Relaxed structures from a DFT study of Ti at the coincidence interface of Mo(110) with O-terminated α-quartz SiO2(0001)

They can include metastable forms and reference structures, such as a clean host or a free molecule. Learned potentials proposed many of the starting structures, and made any amorphous part.

A periodic cell (Mo101O72Si30Ti), relaxed in r2SCAN with the first 35 atoms held:
204
Lattice="-5.4572 7.7176 0 -11.8239 -5.1451 0 0.0711 -0.8247 23.7967" pbc="T T T"
Mo -11.497 -1.322 0.016
Mo -6.066 6.372 0.036
Mo -10.755 -3.882 0.142
Mo -14.227 -1.244 0.085
Mo -3.311 -1.147 0.101
Mo -9.755 1.146 0.109
Mo -10.728 4.047 0.104
Mo -8.928 -1.288 0.152
Mo -15.163 1.236 0.177
Mo -4.249 1.394 0.173
Mo -5.194 3.97 0.153
Si -12.531 -2.792 21.05
Si -7.523 -2.19 21.165
Si -2.848 -1.933 21.163
Si -14.877 1.474 21.179
Si -10.098 1.715 21.177
Si -5.642 1.717 21.191
O -11.284 -2.181 21.86
O -13.486 1.748 22.001
O -7.02 1.66 22.048
O -8.462 -3.113 22.134
O -4.182 -2.129 22.053
O -1.855 1.932 22.136
O -6.837 -1.115 22.19
O -10.925 0.724 22.181
O -9.459 2.805 22.216
O -1.784 -1.354 22.317
O -4.506 1.902 22.337
O -16.039 1.476 22.351
Mo -13.236 3.101 23.634
Mo -7.103 0.399 23.694
Mo -1.542 0.508 23.728
Mo -12.432 0.595 23.664
Mo -7.851 2.904 23.659
Mo -5.852 -2.061 23.792
Mo -11.594 2.607 2.143
Mo -11.584 -5.119 2.21
Mo -9.73 -2.58 2.229
Mo -13.326 0.002 2.233
Mo -10.675 0.031 2.247
Mo -7.9 -0.018 2.248
Mo -5.212 0.025 2.204
Mo -14.254 2.573 2.204
Mo -8.805 2.578 2.156
Mo -6.129 2.604 2.201
Mo -3.343 2.584 2.224
Mo -9.723 5.146 2.214
Mo -7.026 5.168 2.208
Mo -12.473 -2.557 2.256
Mo -7.029 -2.526 2.253
Mo -2.432 0.015 2.281
Mo -4.256 5.164 2.264
Mo -6.103 -1.297 4.446
Mo -9.759 1.294 4.444
Mo -7.026 1.288 4.442
Mo -10.642 3.852 4.437
Mo -7.929 3.857 4.441
Mo -10.64 -3.865 4.481
Mo -14.277 -1.28 4.486
Mo -11.553 -1.303 4.486
Mo -8.85 -1.276 4.471
Mo -3.383 -1.28 4.455
Mo -15.191 1.291 4.467
Mo -12.465 1.292 4.471
Mo -4.289 1.29 4.464
Mo -1.551 1.289 4.464
Mo -5.196 3.849 4.455
Mo -13.369 3.855 4.462
Mo -6.091 6.418 4.472
Mo -11.554 -5.149 6.691
Mo -12.463 -2.592 6.717
Mo -9.743 -2.593 6.712
Mo -7.029 -2.592 6.682
Mo -13.375 -0.033 6.697
Mo -10.669 -0.014 6.709
Mo -7.939 -0.019 6.673
Mo -5.21 -0.005 6.66
Mo -2.46 -0.016 6.673
Mo -14.299 2.555 6.711
Mo -11.58 2.554 6.704
Mo -8.85 2.564 6.673
Mo -6.122 2.566 6.666
Mo -3.377 2.563 6.68
Mo -9.761 5.121 6.671
Mo -7.023 5.131 6.668
Mo -4.279 5.127 6.701
Mo -8.894 -1.282 8.927
Mo -6.111 -1.33 8.893
Mo -3.415 -1.333 8.874
Mo -15.171 1.233 8.922
Mo -4.284 1.244 8.853
Mo -12.49 1.255 8.918
Mo -9.751 1.263 8.926
Mo -7.062 1.292 8.884
Mo -1.572 1.254 8.934
Mo -10.653 3.827 8.939
Mo -5.199 3.838 8.925
Mo -7.963 3.858 8.928
Mo -6.105 6.393 8.868
Mo -10.638 -3.889 9
Mo -14.307 -1.339 8.968
Mo -11.567 -1.328 9.033
Mo -13.41 3.832 8.99
Mo -5.274 0.031 10.943
Mo -11.49 -5.269 10.961
Mo -7.897 -0.051 10.976
Mo -2.475 -0.083 10.978
Mo -11.531 2.438 10.952
Mo -6.029 2.412 11.021
Mo -7.012 5.265 10.967
Mo -7.082 -2.415 11.092
Mo -13.43 -0.016 11.109
Mo -3.528 2.547 11.193
Mo -8.86 2.69 11.222
Mo -4.314 5.107 11.168
Mo -9.602 -2.588 11.336
Mo -10.856 -0.104 11.258
Mo -14.244 2.62 11.296
Mo -9.811 4.966 11.263
Ti -12.46 -2.883 11.382
O -4.089 -0.816 12.452
O -14.759 -0.981 12.604
O -8.949 0.791 12.569
O -2.785 1.309 12.731
O -12.615 2.725 12.72
O -7.215 2.944 12.669
O -5.836 5.171 12.747
O -11.985 -4.343 12.772
O -5.848 -2.776 12.822
O -10.237 -1.347 12.916
O -9.512 -3.878 12.973
O -12.513 0.089 12.979
Si -3.559 0.194 13.641
Si -6.461 3.994 13.669
Si -10.768 -4.442 13.849
Si -13.628 -0.73 13.807
Si -9.31 -0.286 13.756
Si -11.858 3.722 13.759
O -13.003 -2.125 14.312
O -8.008 -0.955 14.443
O -15.761 1.816 14.358
O -5.275 3.228 14.449
O -10.65 2.955 14.528
O -2.511 -0.588 14.578
O -4.778 0.693 14.566
O -7.49 4.56 14.771
O -7.419 -3.47 14.903
O -10.166 0.404 14.924
O -14.259 -0.099 15.135
O -11.284 -3.758 15.229
Si -5.312 1.95 15.431
Si -7.767 -2.063 15.61
Si -8.034 5.846 15.563
Si -12.417 -2.711 15.704
Si -15.246 1.053 15.68
Si -10.469 1.807 15.656
O -4.083 -2.219 16.003
O -6.796 1.667 15.983
O -4.691 5.546 16.431
O -9.094 -2.179 16.498
O -11.817 1.625 16.499
O -6.553 -1.659 16.578
O -1.805 1.839 16.598
O -11.665 -1.64 16.654
O -14.406 1.961 16.724
O -9.257 2.173 16.654
O -4.382 2.27 16.686
O -7.179 6.205 16.877
Si -5.108 -1.935 17.214
Si -7.784 1.899 17.242
Si -10.307 -1.865 17.509
Si -13.013 1.845 17.547
Si -3.032 2.344 17.539
Si -5.718 6.103 17.547
O -11.558 -5.335 18.044
O -4.666 -0.582 17.96
O -14.689 -1.288 18.066
O -7.372 3.183 18.133
O -7.72 0.583 18.184
O -10.539 4.537 18.251
O -10.055 -0.511 18.354
O -12.774 3.223 18.363
O -10.421 -3.085 18.544
O -13.043 0.627 18.606
O -3.205 1.4 18.832
O -5.795 5.143 18.832
Si -10.942 -4.435 19.224
Si -8.736 -0.142 19.216
Si -11.502 3.694 19.25
Si -13.884 -0.574 19.273
Si -4.051 0.104 19.272
Si -6.673 3.919 19.387
O -8.188 -1.505 19.867
O -10.83 2.386 19.903
O -12.961 -1.685 19.958
O -2.989 -0.854 19.994
O -15.189 2.581 20.041
O -5.653 2.958 20.168
O -12.134 -4.145 20.266
O -5.271 0.428 20.289
O -14.851 0.041 20.42
O -6.39 -3.118 20.518
O -8.971 0.833 20.455
O -7.773 4.432 20.458

A periodic cell (Mo100O72Si30Ti), relaxed in r2SCAN with the first 35 atoms held:
203
Lattice="-5.4572 7.7176 0 -11.8239 -5.1451 0 0.0711 -0.8247 23.7967" pbc="T T T"
Mo -11.497 -1.322 0.016
Mo -6.066 6.372 0.036
Mo -10.755 -3.882 0.142
Mo -14.227 -1.244 0.085
Mo -3.311 -1.147 0.101
Mo -9.755 1.146 0.109
Mo -10.728 4.047 0.104
Mo -8.928 -1.288 0.152
Mo -15.163 1.236 0.177
Mo -4.249 1.394 0.173
Mo -5.194 3.97 0.153
Si -12.531 -2.792 21.05
Si -7.523 -2.19 21.165
Si -2.848 -1.933 21.163
Si -14.877 1.474 21.179
Si -10.098 1.715 21.177
Si -5.642 1.717 21.191
O -11.284 -2.181 21.86
O -13.486 1.748 22.001
O -7.02 1.66 22.048
O -8.462 -3.113 22.134
O -4.182 -2.129 22.053
O -1.855 1.932 22.136
O -6.837 -1.115 22.19
O -10.925 0.724 22.181
O -9.459 2.805 22.216
O -1.784 -1.354 22.317
O -4.506 1.902 22.337
O -16.039 1.476 22.351
Mo -13.236 3.101 23.634
Mo -7.103 0.399 23.694
Mo -1.542 0.508 23.728
Mo -12.432 0.595 23.664
Mo -7.851 2.904 23.659
Mo -5.852 -2.061 23.792
Mo -11.586 2.617 2.14
Mo -11.581 -5.108 2.212
Mo -9.725 -2.571 2.227
Mo -13.321 0.01 2.229
Mo -10.664 0.042 2.245
Mo -7.888 -0.01 2.247
Mo -5.2 0.036 2.21
Mo -14.246 2.584 2.198
Mo -8.792 2.589 2.156
Mo -6.118 2.614 2.206
Mo -3.336 2.59 2.23
Mo -9.712 5.154 2.215
Mo -7.016 5.179 2.212
Mo -12.467 -2.544 2.253
Mo -7.018 -2.514 2.253
Mo -2.425 0.025 2.284
Mo -4.251 5.173 2.264
Mo -6.077 -1.278 4.449
Mo -9.74 1.313 4.433
Mo -10.615 3.874 4.441
Mo -10.625 -3.839 4.465
Mo -14.267 -1.26 4.481
Mo -11.543 -1.286 4.48
Mo -3.359 -1.262 4.465
Mo -8.83 -1.248 4.464
Mo -15.186 1.312 4.465
Mo -12.445 1.313 4.461
Mo -7.002 1.309 4.455
Mo -4.269 1.303 4.473
Mo -1.538 1.303 4.476
Mo -13.355 3.878 4.452
Mo -7.909 3.877 4.45
Mo -5.18 3.869 4.466
Mo -6.081 6.439 4.481
Mo -11.551 -5.122 6.708
Mo -12.45 -2.556 6.7
Mo -9.731 -2.559 6.7
Mo -6.995 -2.555 6.666
Mo -13.363 0.003 6.681
Mo -10.639 0.022 6.699
Mo -7.908 0.01 6.665
Mo -5.162 0.016 6.688
Mo -2.436 0.014 6.702
Mo -14.281 2.596 6.681
Mo -11.549 2.59 6.68
Mo -8.813 2.601 6.686
Mo -6.08 2.591 6.669
Mo -3.351 2.587 6.7
Mo -9.725 5.159 6.681
Mo -6.991 5.165 6.694
Mo -4.257 5.156 6.699
Mo -10.622 -3.818 8.927
Mo -14.28 -1.285 8.936
Mo -6.067 -1.296 8.903
Mo -8.845 -1.241 8.916
Mo -15.189 1.302 8.898
Mo -12.465 1.309 8.869
Mo -9.731 1.291 8.909
Mo -7.008 1.315 8.884
Mo -4.22 1.256 8.9
Mo -13.378 3.868 8.933
Mo -10.632 3.875 8.93
Mo -7.931 3.868 8.927
Mo -5.181 3.891 8.935
Mo -6.089 6.442 8.906
Mo -11.567 -1.26 9.026
Mo -3.305 -1.294 8.981
Mo -1.522 1.315 9.023
Mo -11.492 -5.125 10.994
Mo -7.821 0.021 10.977
Mo -5.206 0.02 10.954
Mo -13.452 0.092 11.042
Mo -11.546 2.478 10.951
Mo -5.99 2.485 10.983
Mo -7.096 -2.417 11.084
Mo -14.231 2.6 11.141
Mo -4.293 5.181 11.116
Mo -9.57 -2.458 11.213
Mo -10.835 -0.033 11.213
Mo -2.272 0.134 11.177
Mo -3.517 2.528 11.202
Mo -8.912 2.612 11.155
Mo -9.855 4.988 11.222
Ti -6.991 5.124 11.155
O -10.19 -4.082 12.503
O -14.698 -0.978 12.495
O -4.067 -0.878 12.485
O -7.272 3.369 12.456
O -8.733 0.902 12.648
O -12.72 2.711 12.71
O -5.914 -2.784 12.822
O -12.427 -0.024 12.832
O -0.638 0.171 12.805
O -5.715 5.263 12.778
O -10.097 -1.285 12.855
O -3.007 1.371 12.861
Si -11.166 -4.681 13.736
Si -13.572 -0.766 13.709
Si -9.228 -0.214 13.738
Si -3.679 0.155 13.7
Si -11.961 3.717 13.735
Si -6.4 4.097 13.658
O -13.031 -2.145 14.293
O -15.726 1.813 14.275
O -5.341 3.091 14.314
O -7.978 -0.899 14.5
O -4.931 0.569 14.632
O -10.763 2.987 14.553
O -2.607 -0.559 14.664
O -7.594 -3.469 14.811
O -7.397 4.619 14.798
O -10.172 0.444 14.863
O -14.199 -0.049 15.005
O -11.5 -3.919 15.123
Si -5.404 1.9 15.409
Si -7.803 -2.076 15.6
Si -15.215 1.054 15.596
Si -10.519 1.811 15.639
Si -8.029 5.857 15.61
Si -12.501 -2.773 15.672
O -6.89 1.701 15.969
O -4.045 -2.305 16.056
O -4.675 5.551 16.345
O -9.116 -2.176 16.504
O -11.847 1.557 16.492
O -6.546 -1.796 16.553
O -11.681 -1.748 16.615
O -1.898 1.828 16.579
O -4.46 2.308 16.633
O -14.413 1.947 16.68
O -9.327 2.195 16.654
O -7.151 6.228 16.901
Si -5.111 -2.01 17.225
Si -7.86 1.899 17.244
Si -10.339 -1.895 17.504
Si -13.039 1.816 17.531
Si -3.12 2.341 17.513
Si -5.671 6.076 17.515
O -4.723 -0.637 17.969
O -11.512 -5.38 18.056
O -14.746 -1.304 18.069
O -7.786 0.551 18.139
O -7.427 3.155 18.16
O -12.789 3.194 18.347
O -10.532 4.478 18.273
O -10.113 -0.542 18.362
O -10.424 -3.106 18.548
O -13.088 0.601 18.589
O -3.294 1.383 18.792
O -5.752 5.072 18.764
Si -10.94 -4.452 19.234
Si -8.78 -0.161 19.206
Si -13.923 -0.595 19.27
Si -4.098 0.074 19.266
Si -11.53 3.662 19.253
Si -6.67 3.903 19.372
O -12.988 -1.702 19.949
O -8.209 -1.507 19.873
O -10.876 2.356 19.92
O -3.011 -0.853 19.993
O -15.178 2.589 20.052
O -5.651 2.946 20.157
O -12.139 -4.151 20.265
O -5.301 0.413 20.296
O -14.869 0.037 20.424
O -8.979 0.842 20.431
O -6.406 -3.124 20.505
O -7.743 4.45 20.451

A periodic cell (Mo100O72Si30Ti), relaxed in r2SCAN with the first 35 atoms held:
203
Lattice="-5.4572 7.7176 0 -11.8239 -5.1451 0 0.0711 -0.8247 23.7967" pbc="T T T"
Mo -11.497 -1.322 0.016
Mo -6.066 6.372 0.036
Mo -10.755 -3.882 0.142
Mo -14.227 -1.244 0.085
Mo -3.311 -1.147 0.101
Mo -9.755 1.146 0.109
Mo -10.728 4.047 0.104
Mo -8.928 -1.288 0.152
Mo -15.163 1.236 0.177
Mo -4.249 1.394 0.173
Mo -5.194 3.97 0.153
Si -12.531 -2.792 21.05
Si -7.523 -2.19 21.165
Si -2.848 -1.933 21.163
Si -14.877 1.474 21.179
Si -10.098 1.715 21.177
Si -5.642 1.717 21.191
O -11.284 -2.181 21.86
O -13.486 1.748 22.001
O -7.02 1.66 22.048
O -8.462 -3.113 22.134
O -4.182 -2.129 22.053
O -1.855 1.932 22.136
O -6.837 -1.115 22.19
O -10.925 0.724 22.181
O -9.459 2.805 22.216
O -1.784 -1.354 22.317
O -4.506 1.902 22.337
O -16.039 1.476 22.351
Mo -13.236 3.101 23.634
Mo -7.103 0.399 23.694
Mo -1.542 0.508 23.728
Mo -12.432 0.595 23.664
Mo -7.851 2.904 23.659
Mo -5.852 -2.061 23.792
Mo -11.586 2.621 2.144
Mo -11.579 -5.102 2.209
Mo -9.725 -2.563 2.229
Mo -13.322 0.017 2.232
Mo -10.667 0.047 2.245
Mo -7.891 -0.004 2.249
Mo -5.203 0.041 2.205
Mo -14.248 2.587 2.2
Mo -8.795 2.594 2.155
Mo -6.121 2.618 2.207
Mo -3.336 2.598 2.226
Mo -9.715 5.16 2.214
Mo -7.016 5.184 2.207
Mo -12.468 -2.542 2.252
Mo -7.02 -2.51 2.251
Mo -2.427 0.032 2.282
Mo -4.253 5.176 2.261
Mo -9.746 1.324 4.439
Mo -7.007 1.318 4.447
Mo -10.624 3.881 4.437
Mo -7.92 3.884 4.45
Mo -10.631 -3.833 4.471
Mo -14.27 -1.254 4.471
Mo -11.546 -1.269 4.488
Mo -6.082 -1.27 4.453
Mo -8.836 -1.237 4.463
Mo -3.366 -1.249 4.454
Mo -15.177 1.321 4.463
Mo -12.449 1.321 4.465
Mo -4.273 1.313 4.471
Mo -1.54 1.319 4.463
Mo -13.355 3.887 4.453
Mo -5.181 3.879 4.462
Mo -6.085 6.446 4.474
Mo -11.542 -5.095 6.681
Mo -12.45 -2.531 6.699
Mo -9.728 -2.543 6.699
Mo -7.009 -2.542 6.657
Mo -13.354 0.028 6.704
Mo -10.643 0.04 6.701
Mo -7.923 0.032 6.674
Mo -5.177 0.037 6.67
Mo -2.439 0.028 6.694
Mo -14.28 2.606 6.688
Mo -11.553 2.602 6.695
Mo -8.82 2.606 6.676
Mo -6.093 2.606 6.67
Mo -3.349 2.602 6.695
Mo -9.731 5.162 6.687
Mo -6.996 5.179 6.675
Mo -4.256 5.167 6.687
Mo -10.623 -3.807 8.919
Mo -14.279 -1.27 8.939
Mo -6.082 -1.271 8.881
Mo -8.863 -1.214 8.9
Mo -3.358 -1.249 8.904
Mo -15.175 1.326 8.894
Mo -12.446 1.328 8.911
Mo -7.022 1.338 8.889
Mo -4.233 1.283 8.901
Mo -13.359 3.878 8.943
Mo -10.62 3.893 8.926
Mo -7.915 3.887 8.93
Mo -5.164 3.905 8.917
Mo -6.074 6.457 8.861
Mo -11.56 -1.257 9.031
Mo -9.775 1.339 8.986
Mo -1.518 1.32 9.008
Mo -7 5.306 10.949
Mo -11.462 -5.136 11.018
Mo -7.113 -2.441 11.013
Mo -7.877 0.006 10.961
Mo -5.269 0.009 10.962
Mo -13.419 0.075 11.008
Mo -5.988 2.45 11.026
Mo -14.239 2.592 11.133
Mo -9.649 5.104 11.147
Mo -4.297 5.185 11.119
Mo -9.585 -2.488 11.219
Mo -10.792 -0.09 11.21
Mo -2.239 0.077 11.162
Mo -3.534 2.514 11.191
Ti -11.564 2.645 11.175
Mo -8.724 2.745 11.215
O -10.209 -4.111 12.51
O -14.715 -0.974 12.488
O -11.329 4.422 12.513
O -4.353 -0.931 12.594
O -8.968 0.837 12.556
O -7.174 2.822 12.73
O -5.802 5.059 12.682
O -12.394 -0.127 12.789
O -0.649 0.132 12.811
O -3.039 1.277 12.795
O -12.816 2.468 12.813
O -10.104 -1.396 12.904
Si -11.188 -4.705 13.747
Si -13.571 -0.787 13.688
Si -9.282 -0.26 13.736
Si -3.751 0.118 13.691
Si -12.032 3.547 13.731
Si -6.441 3.94 13.662
O -13.108 -2.184 14.305
O -15.782 1.769 14.287
O -7.958 -0.832 14.478
O -5.255 3.216 14.485
O -2.646 -0.599 14.615
O -10.817 2.918 14.591
O -7.577 -3.386 14.704
O -4.919 0.638 14.669
O -7.481 4.563 14.714
O -10.206 0.387 14.884
O -14.136 -0.005 14.976
O -11.518 -3.927 15.121
Si -5.378 1.95 15.478
Si -7.784 -2.029 15.561
Si -15.192 1.042 15.595
Si -8.034 5.814 15.552
Si -12.526 -2.788 15.675
Si -10.534 1.748 15.677
O -6.886 1.736 15.986
O -4.042 -2.317 16.061
O -9.109 -2.168 16.446
O -4.602 5.509 16.392
O -6.535 -1.79 16.531
O -11.847 1.504 16.546
O -11.682 -1.76 16.594
O -1.901 1.811 16.609
O -14.395 1.976 16.655
O -9.334 2.157 16.664
O -4.48 2.262 16.76
O -7.104 6.182 16.808
Si -5.102 -1.996 17.223
Si -7.861 1.893 17.256
Si -10.328 -1.911 17.467
Si -5.657 6.049 17.497
Si -13.052 1.824 17.55
Si -3.103 2.325 17.569
O -11.529 -5.396 18.046
O -4.715 -0.618 17.961
O -14.727 -1.31 18.089
O -7.776 0.537 18.141
O -7.466 3.149 18.186
O -10.101 -0.565 18.337
O -12.784 3.211 18.342
O -10.535 4.5 18.28
O -10.401 -3.136 18.497
O -13.127 0.633 18.629
O -5.779 5.066 18.758
O -3.249 1.376 18.857
Si -10.94 -4.461 19.211
Si -8.781 -0.173 19.199
Si -13.929 -0.591 19.295
Si -4.093 0.072 19.274
Si -11.525 3.671 19.256
Si -6.682 3.896 19.381
O -8.212 -1.517 19.871
O -10.873 2.362 19.919
O -12.975 -1.683 19.965
O -3.014 -0.881 19.976
O -15.184 2.577 20.04
O -5.65 2.939 20.15
O -12.132 -4.136 20.243
O -5.298 0.407 20.302
O -14.885 0.024 20.449
O -8.992 0.831 20.422
O -6.403 -3.124 20.512
O -7.738 4.44 20.477

A periodic cell (Mo100O72Si30Ti), relaxed in r2SCAN with the first 35 atoms held:
203
Lattice="-5.4572 7.7176 0 -11.8239 -5.1451 0 0.0711 -0.8247 23.7967" pbc="T T T"
Mo -11.497 -1.322 0.016
Mo -6.066 6.372 0.036
Mo -10.755 -3.882 0.142
Mo -14.227 -1.244 0.085
Mo -3.311 -1.147 0.101
Mo -9.755 1.146 0.109
Mo -10.728 4.047 0.104
Mo -8.928 -1.288 0.152
Mo -15.163 1.236 0.177
Mo -4.249 1.394 0.173
Mo -5.194 3.97 0.153
Si -12.531 -2.792 21.05
Si -7.523 -2.19 21.165
Si -2.848 -1.933 21.163
Si -14.877 1.474 21.179
Si -10.098 1.715 21.177
Si -5.642 1.717 21.191
O -11.284 -2.181 21.86
O -13.486 1.748 22.001
O -7.02 1.66 22.048
O -8.462 -3.113 22.134
O -4.182 -2.129 22.053
O -1.855 1.932 22.136
O -6.837 -1.115 22.19
O -10.925 0.724 22.181
O -9.459 2.805 22.216
O -1.784 -1.354 22.317
O -4.506 1.902 22.337
O -16.039 1.476 22.351
Mo -13.236 3.101 23.634
Mo -7.103 0.399 23.694
Mo -1.542 0.508 23.728
Mo -12.432 0.595 23.664
Mo -7.851 2.904 23.659
Mo -5.852 -2.061 23.792
Mo -11.587 2.617 2.142
Mo -11.582 -5.107 2.211
Mo -9.726 -2.57 2.226
Mo -13.324 0.011 2.231
Mo -10.667 0.041 2.244
Mo -7.891 -0.009 2.249
Mo -5.203 0.034 2.21
Mo -14.248 2.584 2.201
Mo -8.795 2.588 2.157
Mo -6.12 2.614 2.205
Mo -3.339 2.591 2.227
Mo -9.714 5.154 2.214
Mo -7.018 5.179 2.209
Mo -12.469 -2.545 2.255
Mo -7.021 -2.514 2.251
Mo -2.427 0.027 2.284
Mo -4.253 5.173 2.263
Mo -6.081 -1.279 4.448
Mo -9.744 1.315 4.439
Mo -10.623 3.872 4.434
Mo -7.915 3.877 4.45
Mo -10.631 -3.841 4.472
Mo -14.271 -1.259 4.483
Mo -11.547 -1.284 4.479
Mo -3.365 -1.261 4.463
Mo -8.836 -1.247 4.466
Mo -15.186 1.312 4.464
Mo -12.449 1.311 4.464
Mo -7.006 1.307 4.452
Mo -4.273 1.306 4.473
Mo -1.544 1.307 4.471
Mo -13.358 3.878 4.452
Mo -5.187 3.87 4.465
Mo -6.083 6.442 4.476
Mo -11.553 -5.112 6.693
Mo -12.452 -2.55 6.704
Mo -9.734 -2.556 6.699
Mo -6.999 -2.56 6.666
Mo -13.367 0.003 6.684
Mo -10.646 0.024 6.71
Mo -7.909 0.008 6.665
Mo -5.173 0.021 6.679
Mo -2.441 0.015 6.7
Mo -14.285 2.592 6.683
Mo -11.557 2.593 6.682
Mo -8.828 2.591 6.677
Mo -6.092 2.591 6.674
Mo -3.361 2.59 6.698
Mo -9.73 5.152 6.679
Mo -7.005 5.161 6.689
Mo -4.267 5.159 6.696
Mo -10.625 -3.822 8.932
Mo -14.289 -1.284 8.945
Mo -6.071 -1.303 8.888
Mo -3.351 -1.278 8.936
Mo -8.854 -1.245 8.909
Mo -15.192 1.307 8.897
Mo -12.467 1.309 8.877
Mo -9.733 1.287 8.904
Mo -7.027 1.324 8.888
Mo -4.224 1.261 8.903
Mo -13.381 3.873 8.927
Mo -7.931 3.882 8.931
Mo -5.186 3.896 8.928
Mo -6.097 6.444 8.89
Mo -11.568 -1.264 9.019
Mo -1.537 1.307 9.017
Mo -10.606 3.852 8.96
Mo -11.591 2.474 10.95
Mo -11.51 -5.142 11.012
Mo -7.828 -0.008 10.974
Mo -5.236 0.006 10.955
Mo -13.452 0.079 11.043
Mo -5.991 2.488 10.99
Mo -7.03 5.244 11.027
Mo -7.097 -2.438 11.059
Mo -4.307 5.183 11.136
Mo -9.556 -2.477 11.219
Mo -10.816 -0.007 11.219
Mo -2.262 0.075 11.196
Mo -3.549 2.526 11.204
Mo -14.218 2.596 11.155
Mo -9.756 5.114 11.188
Ti -8.816 2.509 11.308
O -10.199 -4.1 12.499
O -14.709 -0.968 12.498
O -4.195 -0.857 12.547
O -7.279 3.245 12.494
O -8.816 0.874 12.635
O -5.89 -2.92 12.723
O -12.419 -0.062 12.823
O -0.644 0.172 12.826
O -3.007 1.354 12.838
O -12.752 2.628 12.76
O -5.729 5.227 12.776
O -10.109 -1.327 12.865
Si -6.438 4.074 13.647
Si -11.168 -4.684 13.747
Si -13.576 -0.772 13.71
Si -9.249 -0.255 13.745
Si -3.7 0.173 13.713
Si -11.952 3.654 13.723
O -13.055 -2.158 14.297
O -15.729 1.812 14.286
O -5.349 3.135 14.361
O -7.964 -0.909 14.478
O -10.738 2.939 14.533
O -2.619 -0.553 14.658
O -4.918 0.616 14.67
O -7.535 -3.463 14.808
O -7.458 4.61 14.76
O -10.17 0.401 14.89
O -14.187 -0.041 15.007
O -11.506 -3.92 15.132
Si -5.411 1.938 15.443
Si -7.788 -2.077 15.593
Si -15.212 1.051 15.603
Si -10.519 1.781 15.645
Si -8.049 5.853 15.59
Si -12.516 -2.778 15.676
O -4.068 -2.292 16.047
O -6.905 1.715 15.977
O -4.668 5.543 16.352
O -9.123 -2.19 16.465
O -11.86 1.55 16.482
O -11.69 -1.757 16.617
O -6.561 -1.771 16.575
O -1.919 1.828 16.58
O -14.416 1.948 16.69
O -9.342 2.178 16.672
O -4.487 2.331 16.687
O -7.154 6.201 16.878
Si -5.116 -1.99 17.23
Si -7.869 1.899 17.256
Si -10.333 -1.909 17.485
Si -13.038 1.82 17.534
Si -3.124 2.352 17.532
Si -5.679 6.068 17.508
O -4.712 -0.617 17.965
O -11.533 -5.383 18.051
O -14.732 -1.292 18.072
O -7.78 0.552 18.149
O -7.446 3.158 18.17
O -10.1 -0.556 18.343
O -12.777 3.201 18.339
O -10.53 4.5 18.281
O -10.411 -3.122 18.527
O -13.079 0.614 18.603
O -3.282 1.394 18.814
O -5.76 5.07 18.762
Si -10.943 -4.458 19.223
Si -8.78 -0.169 19.204
Si -13.913 -0.588 19.276
Si -4.091 0.082 19.271
Si -11.522 3.669 19.253
Si -6.674 3.902 19.375
O -8.207 -1.514 19.869
O -10.864 2.362 19.915
O -12.979 -1.696 19.952
O -3.008 -0.856 19.99
O -15.183 2.58 20.044
O -5.653 2.944 20.154
O -12.136 -4.146 20.258
O -5.298 0.411 20.299
O -14.866 0.034 20.43
O -8.988 0.828 20.433
O -6.406 -3.129 20.511
O -7.743 4.448 20.459
